Relaxed crystal structures

Au2Se (R-3m), relaxed in r2SCAN+rVV10:
{"group": "R-3m", "cell": {"a": 6.792, "c": 11.425}, "sites": [["Au", "3a", 0, 0, 0], ["Au", "9e", 0.5, 0, 0], ["Se", "6c", 0, 0, 0.2121]]}

CuAu3S2 (R-3m), relaxed in r2SCAN+rVV10:
{"group": "R-3m", "cell": {"a": 7.396, "c": 8.711}, "sites": [["Cu", "3a", 0, 0, 0], ["Au", "9e", 0.5, 0, 0], ["S", "6c", 0, 0, 0.2421]]}

LiAu3Te2 (R-3m), relaxed in r2SCAN+rVV10:
{"group": "R-3m", "cell": {"a": 6.352, "c": 14.438}, "sites": [["Li", "3a", 0, 0, 0], ["Au", "9e", 0.5, 0, 0], ["Te", "6c", 0, 0, 0.2058]]}

BaAuAs (Cmcm), relaxed in r2SCAN+rVV10:
{"group": "Cmcm", "cell": {"a": 6.471, "b": 8.097, "c": 6.586}, "sites": [["Au", "4a", 0, 0, 0], ["As", "4c", 0, 0.2312, 0.25], ["Ba", "4c", 0, 0.6465, 0.25]]}

AgAu3Se2 (R-3m), relaxed in r2SCAN+rVV10:
{"group": "R-3m", "cell": {"a": 6.155, "c": 13.103}, "sites": [["Ag", "3a", 0, 0, 0], ["Au", "9e", 0.5, 0, 0], ["Se", "6c", 0, 0, 0.2056]]}
